Relaxed structures from a DFT study of interstitial H in amorphous In-Zn oxide (In:Zn = 2:1)

They can include metastable forms and reference structures, such as a clean host or a free molecule. Learned potentials proposed many of the starting structures, and made any amorphous part.

A periodic cell (HIn48O96Zn24, charge +1), relaxed in r2SCAN:
169
Lattice="12.9793 0 0 0 12.9793 0 0 0 12.9793" pbc="T T T"
O 10.588 5.148 0.08
In 7.421 1.627 0.258
Zn 10.37 3.23 0.409
O 0.417 1.721 0.464
In 4.306 7.638 0.477
In 12.525 11.054 0.524
O 4.761 5.638 0.627
O 2.198 7.009 0.595
In 10.256 8.668 0.643
O 10.921 12.555 0.573
O 12.084 7.311 0.724
Zn 7.65 6.773 0.751
Zn 7.135 9.956 0.769
O 8.97 10.493 0.825
O 5.331 1.39 0.93
O 8.556 3.132 1.032
In 2.715 4.914 1.012
O 6.322 8.209 1.017
O 3.971 9.661 1.071
Zn 1.953 0.542 1.277
In 5.641 12.342 1.725
O 7.707 0.158 1.752
In 0.368 3.169 1.945
Zn 0.705 7.348 1.884
O 11.452 9.852 1.886
O 0.782 12.005 1.921
O 9.285 7.331 1.954
In 2.31 10.484 2.017
O 3.481 12.356 2.111
O 11.299 3.707 2.159
In 10.84 5.86 2.176
In 9.653 12.099 2.269
O 2.188 2.045 2.524
O 1.04 5.164 2.471
O 7.238 5.753 2.502
Zn 8.193 4.038 2.672
O 3.867 4.123 2.695
O 6.466 10.608 2.652
In 4.3 2.098 2.763
In 5.246 5.607 2.822
O 3.979 7.301 2.887
In 5.124 9.07 2.874
O 1.173 8.937 3.017
O 9.704 1.075 3.446
O 12.089 7.033 3.488
Zn 12.872 12.759 3.518
O 5.479 0.498 3.618
O 12.768 1.799 3.587
In 12.024 9.264 3.706
O 11.314 11.701 3.843
In 7.571 0.934 3.878
O 9.537 5.221 3.919
In 8.333 7.071 3.902
In 10.92 2.639 4.012
O 3.571 10.197 3.954
O 7.363 3.015 4.076
O 8.514 11.824 4.062
Zn 3.471 12.393 4.068
Zn 2.663 8.168 4.193
O 6.484 8.213 4.292
In 0.424 5.659 4.428
In 7.48 10.137 4.526
O 9.205 8.898 4.652
In 1.498 2.088 4.79
O 3.657 2.168 4.844
O 1.41 12.9 4.769
O 5.462 5.075 4.878
O 11.908 4.252 5.057
In 10.062 12.57 5.309
O 1.648 4.229 5.383
Zn 7.307 4.343 5.451
O 1.477 7.163 5.53
In 3.729 4.167 5.623
O 12.031 9.367 5.727
O 3.949 8.215 5.815
O 10.742 1.526 5.936
O 7.685 6.279 5.867
O 8.046 0.618 6.029
In 10.312 5.139 6.003
In 5.618 6.942 5.952
O 3.64 12.332 6.009
In 4.102 10.276 6.093
O 6.288 10.666 6.192
Zn 4.288 1.222 6.399
Zn 0.64 8.681 6.444
In 10.119 9.155 6.519
In 1.535 12.184 6.729
O 8.737 3.992 6.899
O 10.199 7.03 6.875
O 9.897 11.235 6.927
O 0.822 2.198 6.955
Zn 2.819 7.076 7.015
O 1.925 10.097 6.976
Zn 6.807 12.513 7.023
O 4.127 5.676 7.08
Zn 0.617 4.23 7.181
Zn 12.114 1.363 7.304
In 9.114 1.978 7.253
O 3.603 2.889 7.35
Zn 8.123 7.096 7.605
O 12.634 12.491 7.601
O 5.387 0.639 7.824
O 11.769 4.737 7.844
O 6.104 7.612 7.888
O 8.542 9.11 8.07
O 0.114 7.618 8.173
In 6.449 9.691 8.221
O 4.395 10.397 8.259
H 0.052 8.493 8.602
O 2.304 12.943 8.606
O 10.823 1.905 8.683
In 2.112 2.091 8.686
O 6.243 3.865 8.688
O 1.846 4.832 8.655
In 11.11 6.605 8.724
In 4.116 4.388 8.8
In 9.139 11.284 8.84
O 7.077 11.625 8.788
O 8.067 1.31 8.919
Zn 8.042 4.476 8.851
O 2.933 7.77 8.885
In 2.474 9.806 9.073
In 4.259 12.346 9.143
O 8.792 6.342 9.334
In 6.114 1.927 9.419
Zn 1.443 6.502 9.446
O 10.696 8.497 9.554
O 0.45 10.153 9.595
In 12.545 12.12 9.586
In 11.614 3.535 9.742
In 4.907 7.531 9.832
O 3.794 2.446 9.991
O 0.536 2.491 10.079
O 10.487 12.364 10.088
O 9.302 3.735 10.172
O 6.455 8.84 10.244
In 8.568 8.441 10.309
In 9.485 1.514 10.417
O 4.556 5.608 10.438
O 11.512 5.507 10.51
O 5.452 0.216 10.63
O 3.282 11.048 10.649
In 12.249 8.928 10.787
O 8.506 10.55 10.762
Zn 6.921 11.907 11.023
O 0.656 7.373 11.059
In 9.273 5.484 11.429
O 3.848 8.429 11.537
O 6.303 2.663 11.604
O 0.037 12.388 11.575
Zn 1.925 11.87 11.743
O 8.333 0.327 11.784
O 10.953 2.287 11.75
In 1.574 2.623 11.88
In 4.422 1.585 11.98
In 5.564 4.602 11.961
O 9.232 7.607 12.085
Zn 4.48 10.257 12.073
In 9.707 11.601 12.079
O 7.354 5.596 12.217
Zn 1.929 8.399 12.19
O 11.242 10.008 12.155
O 2.598 0.634 12.318
In 12.53 5.858 12.307
Zn 12.007 0.866 12.48
O 3.431 3.43 12.59
O 6.005 11.257 12.725
O 0.851 4.371 12.877
O 1.405 10.167 12.876

A periodic cell (HIn48O96Zn24, charge +1), relaxed in HSE06:
169
Lattice="12.9793 0 0 0 12.9793 0 0 0 12.9793" pbc="T T T"
O 10.58 5.137 0.077
In 7.401 1.623 0.254
Zn 10.351 3.227 0.42
In 4.344 7.613 0.447
O 0.397 1.715 0.49
O 2.26 6.958 0.538
O 4.8 5.618 0.585
In 12.517 11.036 0.565
O 10.914 12.529 0.576
In 10.26 8.668 0.668
Zn 7.649 6.766 0.772
O 12.098 7.245 0.791
Zn 7.138 9.977 0.776
O 8.985 10.495 0.842
O 5.313 1.375 0.912
O 8.528 3.126 1.023
In 2.75 4.885 0.963
O 6.329 8.216 1.006
O 3.958 9.619 1.06
Zn 1.956 0.53 1.283
O 7.691 0.169 1.749
In 5.631 12.353 1.724
Zn 0.793 7.228 1.846
O 11.48 9.81 1.922
O 0.792 11.975 1.942
In 0.383 3.181 1.953
O 9.289 7.318 1.954
In 2.309 10.447 2.005
O 3.48 12.315 2.106
O 11.315 3.712 2.167
In 10.827 5.838 2.179
In 9.629 12.163 2.28
O 2.195 2.032 2.527
O 1.085 5.175 2.493
O 7.219 5.756 2.509
O 3.896 4.101 2.616
O 6.433 10.612 2.647
Zn 8.163 4.021 2.674
In 4.295 2.097 2.77
In 5.234 5.593 2.818
O 3.993 7.284 2.87
In 5.114 9.059 2.852
O 1.203 8.84 2.971
O 9.634 1.174 3.447
Zn 12.871 12.774 3.524
O 5.468 0.514 3.6
O 12.791 1.838 3.603
O 12.035 6.942 3.559
In 12.103 9.075 3.658
O 11.237 11.847 3.785
In 7.542 0.965 3.887
O 9.503 5.217 3.921
In 8.307 7.069 3.897
O 3.553 10.163 3.949
In 10.939 2.638 4.025
O 7.262 3.031 4.061
O 8.47 11.856 4.064
Zn 3.436 12.369 4.055
Zn 2.685 8.139 4.198
O 6.463 8.222 4.278
In 0.431 5.63 4.447
In 7.453 10.152 4.506
O 9.138 8.892 4.656
In 1.503 2.094 4.815
O 1.392 12.917 4.801
O 3.648 2.191 4.855
O 5.412 5.102 4.875
O 11.885 4.254 5.069
In 10.019 12.585 5.308
O 1.654 4.228 5.403
Zn 7.293 4.354 5.438
O 1.465 7.164 5.536
In 3.727 4.168 5.667
O 12.028 9.36 5.653
O 3.945 8.22 5.828
O 10.743 1.506 5.947
O 7.664 6.282 5.861
In 5.611 6.954 5.944
O 8.048 0.642 6.038
In 10.298 5.16 5.985
O 3.637 12.316 5.986
In 4.108 10.274 6.092
O 6.283 10.666 6.186
Zn 4.268 1.212 6.408
Zn 0.619 8.692 6.452
In 10.119 9.165 6.464
In 1.548 12.189 6.744
O 8.747 3.991 6.881
O 10.207 7.044 6.859
O 9.921 11.23 6.917
O 0.826 2.209 6.982
Zn 2.82 7.07 7.024
O 1.918 10.108 6.986
Zn 6.814 12.518 7.026
O 4.141 5.681 7.1
Zn 0.626 4.236 7.221
Zn 12.118 1.349 7.317
In 9.127 1.988 7.258
O 3.608 2.896 7.368
Zn 8.123 7.12 7.593
O 12.675 12.496 7.648
O 5.39 0.635 7.823
O 11.769 4.76 7.86
O 6.102 7.642 7.863
O 8.559 9.124 8.055
O 0.111 7.646 8.183
In 6.464 9.704 8.213
O 4.406 10.411 8.257
H 0.056 8.513 8.621
O 2.357 12.972 8.575
O 10.823 1.914 8.694
In 2.123 2.095 8.704
O 6.246 3.872 8.722
O 1.869 4.873 8.661
In 11.101 6.619 8.714
In 4.123 4.395 8.816
In 9.158 11.24 8.831
O 7.115 11.625 8.778
O 8.066 1.376 8.93
Zn 8.059 4.468 8.851
O 2.936 7.795 8.893
In 2.478 9.822 9.065
In 4.273 12.348 9.147
O 8.806 6.355 9.316
In 6.099 1.933 9.412
Zn 1.439 6.533 9.464
O 10.706 8.503 9.55
O 0.452 10.138 9.613
In 12.518 12.08 9.605
In 11.602 3.552 9.734
In 4.915 7.547 9.809
O 3.821 2.451 9.975
O 0.548 2.541 10.08
O 10.477 12.335 10.08
O 9.329 3.756 10.179
O 6.481 8.822 10.212
In 8.582 8.441 10.308
In 9.486 1.518 10.418
O 4.605 5.628 10.425
O 11.525 5.521 10.508
O 5.45 0.23 10.626
O 3.272 11.05 10.64
In 12.236 8.923 10.796
O 8.518 10.541 10.765
Zn 6.934 11.929 11.032
O 0.636 7.385 11.089
In 9.31 5.51 11.417
O 3.875 8.427 11.529
O 6.287 2.678 11.618
O 0.025 12.382 11.571
Zn 1.911 11.868 11.744
O 8.344 0.331 11.789
O 10.937 2.265 11.76
In 1.522 2.61 11.905
In 5.644 4.635 11.922
In 4.4 1.609 11.972
O 9.312 7.625 12.058
Zn 4.473 10.258 12.08
In 9.709 11.583 12.086
O 7.403 5.637 12.198
Zn 1.953 8.4 12.189
O 11.26 9.995 12.184
O 2.586 0.636 12.315
In 12.512 5.846 12.318
Zn 11.993 0.848 12.498
O 3.367 3.407 12.556
O 6 11.261 12.725
O 0.823 4.366 12.911
O 1.398 10.162 12.89

A periodic cell (HIn48O96Zn24, charge -1), relaxed in r2SCAN:
169
Lattice="12.9793 0 0 0 12.9793 0 0 0 12.9793" pbc="T T T"
O 10.555 5.166 0.087
In 7.391 1.615 0.22
O 0.315 1.689 0.45
Zn 10.321 3.247 0.389
In 12.56 11.005 0.384
O 10.93 12.49 0.507
In 4.284 7.612 0.572
In 10.314 8.666 0.551
O 4.753 5.586 0.693
O 2.196 6.982 0.701
O 12.087 7.286 0.705
Zn 7.66 6.767 0.827
Zn 7.12 9.961 0.817
O 8.975 10.445 0.785
O 5.296 1.36 0.882
O 8.499 3.133 1.029
In 2.68 4.864 1.092
O 6.326 8.195 1.059
O 4.021 9.659 1.127
Zn 1.889 0.537 1.215
O 7.753 0.155 1.696
O 11.484 9.859 1.813
In 5.679 12.381 1.793
In 0.258 3.136 1.946
Zn 0.676 7.402 1.905
O 9.278 7.387 1.905
O 0.766 12.005 1.875
In 2.325 10.507 1.958
O 11.184 3.723 2.188
In 10.868 5.929 2.178
In 9.698 12.014 2.206
O 3.504 12.431 2.215
O 2.123 2.055 2.437
O 1.014 5.062 2.515
O 7.275 5.734 2.572
In 4.202 2.029 2.723
Zn 8.339 4.118 2.655
O 6.467 10.631 2.704
O 3.868 4.103 2.824
In 5.275 5.577 2.873
O 4.032 7.281 2.936
In 5.14 9.083 2.938
O 1.179 9.014 2.979
O 9.869 0.928 3.361
O 12.18 7.088 3.43
Zn 12.826 12.784 3.451
O 5.673 0.751 3.567
O 12.7 1.813 3.61
In 12.081 9.373 3.695
In 7.734 0.995 3.798
In 8.375 7.156 3.935
O 11.375 11.591 3.859
O 9.659 5.478 3.987
O 3.529 10.17 3.972
O 8.537 11.823 3.978
In 10.793 2.661 4.051
Zn 3.161 12.339 4.105
Zn 2.644 8.205 4.185
O 8.252 3.055 4.256
O 6.518 8.232 4.329
In 0.429 5.658 4.438
In 7.529 10.177 4.601
O 9.239 8.93 4.731
O 3.54 2.054 4.807
O 1.296 12.879 4.812
In 1.392 2.094 4.85
O 5.617 4.918 4.91
O 11.895 4.254 5.051
In 10.079 12.551 5.246
O 1.656 4.222 5.419
O 1.488 7.199 5.43
In 3.762 4.085 5.542
Zn 7.477 4.388 5.475
O 12.075 9.353 5.728
O 3.984 8.189 5.826
O 10.747 1.48 5.938
O 7.72 6.339 5.928
O 8.005 0.686 5.957
In 5.639 6.899 6.008
O 3.57 12.292 5.986
In 10.39 5.215 6.078
In 4.072 10.252 6.101
O 6.263 10.666 6.197
Zn 4.241 1.156 6.385
Zn 0.565 8.596 6.629
In 10.192 9.244 6.593
O 9.439 11.247 6.727
In 1.488 12.157 6.801
O 0.79 2.173 6.988
O 8.818 4.062 6.982
O 4.087 5.648 6.981
Zn 2.751 7.058 6.974
O 1.898 10.075 7.018
Zn 6.867 12.521 7.003
O 10.28 7.08 7.058
In 9.091 2.007 7.2
Zn 0.679 4.239 7.219
O 3.633 2.848 7.297
Zn 12.092 1.307 7.372
Zn 8.208 7.096 7.673
O 12.591 12.438 7.665
O 5.386 0.589 7.784
O 11.836 4.699 7.854
O 6.101 7.608 7.949
O 0.461 7.302 8.062
In 6.43 9.69 8.201
O 4.382 10.373 8.236
O 8.546 9.041 8.265
O 2.361 0.009 8.578
O 6.245 3.821 8.576
O 11.024 10.115 8.6
O 10.767 1.921 8.661
In 2.121 2.126 8.708
In 4.166 4.368 8.736
O 1.953 4.654 8.733
In 11.546 6.646 8.715
In 9.13 11.279 8.818
O 7.06 11.613 8.78
O 8.036 1.314 8.861
Zn 7.998 4.501 8.879
O 3.033 7.709 8.879
H 10.745 9.329 9.102
In 2.487 9.717 9.081
In 4.275 12.31 9.129
In 6.081 1.905 9.37
Zn 1.588 6.406 9.461
O 8.507 6.383 9.484
In 12.348 11.765 9.586
In 11.591 3.488 9.751
In 4.889 7.496 9.865
O 0.64 10.098 9.919
O 3.858 2.433 9.96
O 0.525 2.484 10.103
O 10.389 12.448 10.116
O 9.24 3.733 10.188
O 6.242 8.98 10.317
In 9.425 1.51 10.393
O 4.629 5.549 10.419
In 8.239 8.404 10.42
O 11.503 5.42 10.519
O 5.453 0.212 10.622
In 12.238 8.633 10.55
O 3.355 11.013 10.642
O 8.459 10.515 10.772
Zn 6.901 11.895 11.047
O 0.799 7.196 11.113
In 9.284 5.514 11.39
O 0.003 12.345 11.52
O 6.29 2.681 11.593
O 3.838 8.354 11.617
Zn 1.896 11.829 11.597
O 10.896 2.279 11.747
O 8.295 0.313 11.769
In 4.389 1.581 11.945
In 1.52 2.607 11.916
In 5.596 4.614 12.003
O 9.337 7.64 11.958
O 11.309 9.923 11.972
Zn 4.535 10.191 12.05
In 9.704 11.558 12.035
Zn 1.909 8.361 12.215
O 2.555 0.609 12.282
O 7.366 5.659 12.264
In 12.534 5.82 12.298
Zn 11.971 0.824 12.371
O 3.385 3.405 12.624
O 6.003 11.25 12.764
O 0.811 4.33 12.942
O 1.487 10.156 12.898

A periodic cell (HIn48O96Zn24, charge -1), relaxed in HSE06:
169
Lattice="12.9793 0 0 0 12.9793 0 0 0 12.9793" pbc="T T T"
O 10.561 5.148 0.073
In 7.388 1.622 0.24
Zn 10.321 3.242 0.408
In 12.553 10.992 0.432
O 0.338 1.671 0.488
In 4.339 7.6 0.52
O 10.914 12.482 0.536
O 4.824 5.589 0.62
O 2.277 6.926 0.609
In 10.334 8.648 0.589
O 12.109 7.206 0.776
Zn 7.152 9.977 0.811
O 9.012 10.454 0.821
O 5.298 1.355 0.89
Zn 7.662 6.757 0.852
O 8.499 3.138 1.035
In 2.751 4.852 0.992
O 6.353 8.21 1.022
O 4.017 9.622 1.104
Zn 1.925 0.499 1.239
O 7.707 0.179 1.726
In 5.637 12.347 1.744
In 0.358 3.157 1.944
Zn 0.777 7.219 1.866
O 9.304 7.35 1.929
O 11.533 9.797 1.855
In 2.316 10.441 1.949
O 0.771 11.957 1.9
O 3.473 12.324 2.138
O 11.287 3.719 2.174
In 10.838 5.859 2.178
In 9.634 12.137 2.232
O 2.172 2.011 2.477
O 1.087 5.127 2.515
O 7.234 5.774 2.571
O 3.909 4.083 2.658
Zn 8.203 4.055 2.688
O 6.463 10.619 2.676
In 4.249 2.056 2.757
In 5.248 5.573 2.866
O 4.044 7.285 2.888
O 1.216 8.869 2.921
In 5.148 9.072 2.901
O 9.662 1.188 3.443
O 12.077 6.972 3.513
Zn 12.856 12.76 3.476
O 5.51 0.569 3.571
O 12.784 1.835 3.614
In 12.147 9.122 3.637
O 11.225 11.825 3.759
In 7.554 1.012 3.851
In 8.338 7.104 3.946
O 9.537 5.291 3.966
O 3.544 10.146 3.966
O 8.452 11.891 3.994
In 10.943 2.666 4.051
O 7.344 3.082 4.092
Zn 3.273 12.32 4.064
Zn 2.69 8.169 4.181
O 6.498 8.246 4.326
In 0.447 5.642 4.45
In 7.512 10.181 4.569
O 9.178 8.894 4.734
O 3.597 2.158 4.845
O 1.337 12.886 4.817
In 1.464 2.08 4.863
O 5.435 5.1 4.928
O 11.882 4.288 5.065
In 9.984 12.641 5.241
O 1.651 4.224 5.441
O 1.479 7.206 5.402
Zn 7.333 4.39 5.482
O 12.08 9.38 5.638
In 3.732 4.143 5.673
O 7.682 6.322 5.925
O 3.947 8.211 5.862
O 8.006 0.731 5.995
O 10.758 1.51 5.96
In 5.604 6.957 6.022
O 3.6 12.298 5.965
In 10.348 5.205 6.069
In 4.09 10.264 6.104
O 6.28 10.665 6.198
Zn 4.244 1.169 6.407
In 10.201 9.277 6.528
Zn 0.56 8.631 6.6
O 9.469 11.272 6.716
In 1.524 12.174 6.793
O 8.779 4.029 6.908
O 0.812 2.179 6.995
Zn 2.701 7.067 7.008
O 10.296 7.087 7.007
O 1.898 10.1 7.028
Zn 6.881 12.52 7.023
O 4.067 5.686 7.106
In 9.117 2.013 7.249
Zn 0.668 4.235 7.254
Zn 12.113 1.296 7.379
O 3.643 2.859 7.352
Zn 8.217 7.124 7.65
O 12.659 12.454 7.71
O 5.403 0.592 7.8
O 11.808 4.704 7.856
O 6.108 7.654 7.931
O 0.502 7.262 7.987
In 6.449 9.716 8.211
O 4.397 10.402 8.241
O 8.565 9.055 8.257
O 2.411 0.041 8.544
O 11.058 10.108 8.531
O 6.242 3.83 8.629
O 10.785 1.911 8.683
In 2.124 2.134 8.729
In 11.573 6.669 8.676
In 4.156 4.372 8.81
O 1.939 4.653 8.779
In 9.169 11.23 8.816
O 7.115 11.618 8.789
O 8.048 1.367 8.906
Zn 8.011 4.496 8.884
O 3.017 7.751 8.918
H 10.833 9.293 9.002
In 2.487 9.752 9.08
In 4.284 12.328 9.146
In 6.08 1.909 9.378
Zn 1.575 6.428 9.477
O 8.525 6.388 9.457
In 12.36 11.757 9.6
In 11.587 3.498 9.748
In 4.891 7.523 9.835
O 0.629 10.083 9.915
O 3.873 2.432 9.968
O 0.523 2.487 10.109
O 10.398 12.411 10.118
O 9.287 3.749 10.177
O 6.285 8.956 10.296
In 9.452 1.493 10.415
O 4.689 5.586 10.431
In 8.272 8.398 10.412
O 11.548 5.427 10.509
O 5.461 0.23 10.629
In 12.217 8.632 10.568
O 3.343 11.031 10.636
O 8.486 10.504 10.784
Zn 6.932 11.92 11.049
O 0.768 7.211 11.131
In 9.355 5.543 11.356
O 12.968 12.33 11.54
O 6.294 2.699 11.624
O 3.867 8.371 11.595
Zn 1.887 11.824 11.631
O 8.319 0.319 11.799
O 10.899 2.257 11.765
In 1.488 2.569 11.927
O 9.447 7.667 11.908
In 4.387 1.607 11.957
In 5.727 4.662 11.96
O 11.333 9.902 12.02
Zn 4.522 10.207 12.058
In 9.723 11.532 12.053
O 7.46 5.708 12.235
Zn 1.94 8.361 12.194
O 2.565 0.605 12.28
In 12.535 5.801 12.307
Zn 11.974 0.81 12.422
O 3.327 3.371 12.58
O 6.011 11.252 12.755
O 1.477 10.145 12.903
O 0.807 4.314 12.961

A periodic cell (HIn48O96Zn24, charge -1), relaxed in r2SCAN:
169
Lattice="12.9793 0 0 0 12.9793 0 0 0 12.9793" pbc="T T T"
O 10.591 5.152 0.143
In 7.389 1.645 0.272
Zn 10.354 3.219 0.442
In 12.552 10.998 0.381
O 0.306 1.715 0.459
In 10.318 8.666 0.548
In 4.225 7.65 0.595
O 10.945 12.51 0.551
O 4.737 5.629 0.709
O 2.148 7.01 0.687
O 12.064 7.298 0.731
O 8.974 10.442 0.812
O 5.298 1.38 0.917
Zn 7.586 6.773 0.904
Zn 7.115 9.993 0.856
O 8.496 3.2 1.023
In 2.653 4.893 1.095
O 6.295 8.23 1.077
Zn 1.881 0.553 1.227
O 4.011 9.698 1.159
O 7.767 0.166 1.735
O 11.453 9.883 1.839
In 5.686 12.394 1.833
Zn 0.653 7.45 1.914
O 9.251 7.395 1.893
O 0.752 12.027 1.874
In 0.251 3.139 1.968
In 2.308 10.539 1.971
O 11.172 3.708 2.231
In 10.867 5.937 2.197
O 3.507 12.451 2.239
In 9.733 11.982 2.251
O 2.115 2.057 2.463
O 0.991 5.061 2.52
O 7.254 5.732 2.608
In 4.198 2.035 2.748
Zn 8.358 4.128 2.694
O 3.847 4.111 2.818
O 6.488 10.65 2.755
In 5.246 5.586 2.89
O 4.029 7.31 2.93
O 1.154 9.057 2.985
In 5.154 9.109 2.955
O 9.885 0.897 3.401
O 12.16 7.105 3.445
Zn 12.838 12.784 3.468
O 5.683 0.762 3.6
O 12.701 1.81 3.634
In 12.065 9.382 3.73
In 7.753 0.964 3.833
O 11.411 11.572 3.914
O 9.646 5.489 3.998
In 8.377 7.171 3.972
O 3.535 10.176 3.997
O 8.578 11.78 4.021
In 10.795 2.639 4.084
Zn 3.177 12.334 4.13
Zn 2.656 8.233 4.165
O 8.258 3.038 4.28
In 0.416 5.659 4.441
O 6.512 8.235 4.353
In 7.561 10.154 4.679
O 3.549 2.056 4.829
O 1.314 12.877 4.821
In 1.401 2.088 4.862
O 5.592 4.912 4.923
O 9.232 8.876 4.925
O 11.874 4.264 5.067
O 1.503 7.207 5.336
In 10.11 12.506 5.308
O 1.651 4.223 5.428
Zn 7.454 4.367 5.484
In 3.753 4.078 5.569
O 12.081 9.316 5.774
O 7.679 6.309 5.923
O 3.952 8.189 5.863
O 8.028 0.647 5.987
O 10.762 1.462 5.962
In 5.589 6.895 6.019
O 3.581 12.291 6.013
In 10.379 5.218 6.104
In 4.075 10.248 6.136
O 6.268 10.661 6.247
Zn 4.252 1.15 6.408
Zn 0.642 8.606 6.565
In 10.289 9.232 6.807
O 9.489 11.216 6.808
In 1.495 12.168 6.816
O 0.815 2.173 7.004
O 8.816 4.039 6.992
O 4.051 5.649 7.001
Zn 2.681 7.027 6.992
O 1.913 10.087 7.037
Zn 6.895 12.512 7.065
In 9.109 1.979 7.206
Zn 0.737 4.238 7.24
O 10.258 7.017 7.194
O 3.636 2.842 7.324
Zn 12.106 1.342 7.402
Zn 8.103 7.208 7.572
O 12.594 12.467 7.646
O 5.391 0.576 7.815
O 11.893 4.651 7.876
O 0.682 7.145 7.879
O 6.09 7.625 7.956
In 6.424 9.718 8.253
O 4.384 10.384 8.279
O 8.518 9.006 8.364
O 2.36 0.01 8.602
O 6.207 3.827 8.569
O 10.76 1.946 8.687
In 2.127 2.119 8.736
In 11.799 6.604 8.677
In 4.151 4.381 8.761
O 1.967 4.633 8.808
O 11.037 10.075 8.839
O 7.13 11.62 8.822
O 8.013 1.426 8.89
Zn 7.997 4.325 8.863
O 3.055 7.727 8.923
In 9.2 11.206 8.912
In 2.483 9.725 9.119
H 9.405 6.389 9.173
In 4.264 12.319 9.168
In 6.04 1.916 9.394
O 8.467 6.326 9.417
Zn 1.658 6.411 9.535
In 12.308 11.753 9.551
In 11.619 3.478 9.797
In 4.875 7.519 9.917
O 0.646 10.105 9.944
O 3.863 2.434 9.989
O 0.527 2.461 10.127
O 10.368 12.504 10.18
O 9.2 3.754 10.256
In 11.982 8.79 10.336
In 9.412 1.52 10.422
O 4.635 5.563 10.44
O 6.251 8.972 10.356
O 11.451 5.417 10.527
In 8.243 8.495 10.512
O 5.449 0.227 10.656
O 3.349 11.042 10.679
O 8.414 10.561 10.881
O 0.715 7.25 11.044
Zn 6.893 11.934 11.105
In 9.277 5.446 11.528
O 12.954 12.341 11.509
O 6.282 2.715 11.632
O 3.801 8.392 11.642
Zn 1.861 11.853 11.588
O 8.278 0.354 11.817
O 10.896 2.293 11.768
O 9.514 7.608 11.812
In 1.52 2.636 11.936
In 4.386 1.596 11.984
In 5.577 4.637 12.039
O 11.266 9.934 11.981
Zn 4.484 10.239 12.121
In 9.703 11.609 12.089
Zn 1.822 8.393 12.159
O 2.545 0.631 12.297
O 7.337 5.77 12.251
In 12.537 5.888 12.271
Zn 11.984 0.827 12.362
O 3.385 3.431 12.642
O 5.984 11.281 12.816
O 0.799 4.37 12.928
O 1.483 10.178 12.915
